Relaxed surfaces of Na3Mg2SbS6 (C2/m)

Miller indices refer to the conventional cell with roughly a = 6.5 Å, b = 11.3 Å, c = 7.0 Å, beta = 108.1°. A slab's termination, or an adsorbate's site, needn't be the most stable one. Unless it was free, the lattice is the bulk crystal's, which may come from another functional.

A (10-1) slab (8 Mg, 12 Na, 24 S and 4 Sb atoms), relaxed in r2SCAN+rVV10:
48
Lattice="7.8407 0 0 0 11.2156 0 0 0 23.3119" pbc="T T F"
S 3.918 0 7.303
S 3.962 3.831 7.434
S 3.962 7.384 7.434
Na 1.805 1.777 7.488
Na 1.711 5.608 7.474
Na 1.805 9.438 7.488
S 7.332 3.811 7.645
S 7.332 7.405 7.645
S 7.451 0 7.785
Mg 5.545 1.806 7.785
Mg 5.545 9.41 7.785
Sb 5.611 5.608 7.901
Na 3.562 0 10.078
Na 3.514 3.729 10.245
Na 3.514 7.487 10.245
Sb 7.485 0 10.294
S 5.723 1.824 10.313
Mg 7.489 3.715 10.316
S 5.638 5.608 10.297
Mg 7.489 7.501 10.316
S 5.723 9.391 10.313
S 1.388 1.814 10.352
S 1.388 9.402 10.352
S 1.403 5.608 10.479
S 7.507 0 12.833
S 3.271 0 13.015
Mg 1.421 1.893 12.996
S 3.187 3.784 12.999
S 7.522 3.794 12.96
Sb 1.425 5.608 13.018
S 3.187 7.432 12.999
S 7.522 7.422 12.96
Mg 1.421 9.323 12.996
Na 5.396 1.879 13.067
Na 5.396 9.336 13.067
Na 5.348 5.608 13.234
Sb 3.298 0 15.411
Mg 3.365 3.802 15.527
S 1.458 5.608 15.527
Mg 3.365 7.414 15.527
S 1.578 1.797 15.667
S 1.578 9.419 15.667
Na 7.199 0 15.838
Na 7.105 3.83 15.824
Na 7.105 7.385 15.824
S 4.948 1.777 15.878
S 4.948 9.439 15.878
S 4.991 5.608 16.008

A (10-1) slab (12 Mg, 18 Na, 36 S and 6 Sb atoms), relaxed in r2SCAN+rVV10 with the first 24 atoms held:
72
Lattice="7.8407 0 0 0 11.2156 0 0 0 28.7195" pbc="T T F"
S 7.458 0 12.818
S 7.508 3.799 12.919
S 7.508 7.416 12.919
Mg 1.425 1.869 13.008
Na 5.346 1.864 13.008
Sb 1.425 5.608 13.008
Na 5.346 5.608 13.008
Mg 1.425 9.346 13.008
Na 5.346 9.351 13.008
S 3.183 3.799 13.096
S 3.183 7.416 13.096
S 3.233 0 13.198
S 1.4 5.608 15.521
S 1.449 1.808 15.623
S 1.449 9.407 15.623
Sb 3.207 0 15.712
Na 7.128 0 15.712
Mg 3.207 3.738 15.712
Na 7.128 3.744 15.712
Mg 3.207 7.477 15.712
Na 7.128 7.472 15.712
S 4.965 1.808 15.8
S 4.965 9.407 15.8
S 5.015 5.608 15.902
S 3.911 0 7.312
S 3.957 3.829 7.425
S 3.957 7.386 7.425
Na 1.81 1.775 7.494
Na 1.712 5.608 7.467
Na 1.81 9.44 7.494
S 7.331 3.81 7.62
S 7.331 7.406 7.62
S 7.455 0 7.784
Mg 5.537 1.803 7.773
Mg 5.537 9.412 7.773
Sb 5.607 5.608 7.866
Na 3.561 0 10.133
Sb 7.481 0 10.294
S 5.723 1.831 10.289
Na 3.517 3.721 10.276
Mg 7.503 3.715 10.294
S 5.652 5.608 10.257
Na 3.517 7.494 10.276
Mg 7.503 7.501 10.294
S 5.723 9.384 10.289
S 1.394 1.811 10.361
S 1.394 9.405 10.361
S 1.431 5.608 10.468
S 3.202 0 18.252
Na 1.116 1.886 18.443
Mg 4.97 1.893 18.425
S 3.239 3.797 18.358
S 6.75 3.776 18.43
Sb 4.992 5.608 18.426
S 3.239 7.418 18.358
S 6.75 7.439 18.43
Na 1.116 9.329 18.443
Mg 4.97 9.323 18.425
S 6.821 0 18.462
Na 1.072 5.608 18.586
Sb 6.867 0 20.853
Mg 6.936 3.804 20.946
S 5.018 5.608 20.935
Mg 6.936 7.411 20.946
S 5.142 1.798 21.099
S 5.142 9.418 21.099
Na 2.823 3.832 21.226
Na 2.823 7.383 21.226
Na 2.92 0 21.253
S 0.676 1.779 21.295
S 0.676 9.437 21.295
S 0.721 5.608 21.407
